Relaxed structures: YAs on GaSb(110)

The contact is strained to fit the semiconductor's face, in one or more orientations, and the learned potential PET-MAD chose the terminations. DFT then relaxed each cell, with the semiconductor's middle held.

A periodic cell with two interfaces (As10Ga23Sb25Y15), relaxed in r2SCAN:
73
Lattice="4.3361 6.1322 0 -4.3361 6.1322 0 4.2854 0.0534 38.5761" pbc="T T T"
Ga 0 6.132 1.084
Ga 4.336 6.132 1.084
Sb -2.168 7.665 1.084
Sb 2.168 7.665 1.084
Ga 2.168 3.066 3.252
Sb 0 4.599 3.252
Ga 2.168 9.198 3.252
Sb 0 10.731 3.252
Ga 0 6.132 5.42
Ga 4.336 6.132 5.42
Sb -2.168 7.665 5.42
Sb 2.168 7.665 5.42
Sb -0.004 4.542 7.534
Sb -0.004 10.674 7.535
Ga 2.165 3.012 7.624
Ga 2.164 9.145 7.624
Ga -0.007 6.064 9.654
Ga 4.33 6.064 9.655
Sb 2.162 1.569 9.836
Sb 2.162 7.701 9.836
Sb -0.005 4.834 12.009
Sb 4.331 4.834 12.011
Y -0.006 7.916 12.271
Y 4.33 7.916 12.271
As 2.161 1.836 14.201
Y 2.161 4.905 14.225
As 2.161 7.968 14.203
Y 2.164 11.036 14.224
As -0.005 4.893 16.195
As 4.33 4.894 16.188
Y -0.009 7.961 16.215
Y 4.331 7.964 16.217
As 2.16 1.822 18.211
Y 2.169 4.889 18.184
As 2.16 7.955 18.215
Y 2.155 11.028 18.176
As 0.001 4.885 20.181
As 4.327 4.887 20.197
Y -0.001 7.966 20.18
Y 4.318 7.96 20.187
Y 2.137 4.872 22.122
Y 2.197 11.065 22.08
As 2.152 1.827 22.207
As 2.16 7.953 22.272
Y -0.077 7.92 24.135
Y 4.398 7.974 24.189
Sb 4.355 4.903 24.323
Ga 0.079 4.892 24.358
Ga 2.314 10.005 25.062
Y 2.252 4.705 26.372
Sb 1.968 1.619 26.63
Ga -0.324 6.144 26.6
Sb 2.14 7.815 26.609
Sb 4.293 4.785 28.686
Sb -0.026 4.664 28.835
Ga 2.054 9.298 28.819
Ga 2.234 3.048 28.922
Ga 4.24 6.119 30.954
Ga -0.032 6.207 31.006
Sb 2.13 7.74 30.981
Sb 6.418 7.662 31.035
Ga 2.117 3.12 33.156
Sb 4.285 4.653 33.156
Ga 2.117 9.252 33.156
Sb 4.285 10.785 33.156
Ga -0.051 6.186 35.324
Ga 4.285 6.186 35.324
Sb 2.117 7.719 35.324
Sb 6.453 7.719 35.324
Ga 2.117 3.12 37.492
Sb 4.285 4.653 37.492
Ga 2.117 9.252 37.492
Sb 4.285 10.785 37.492
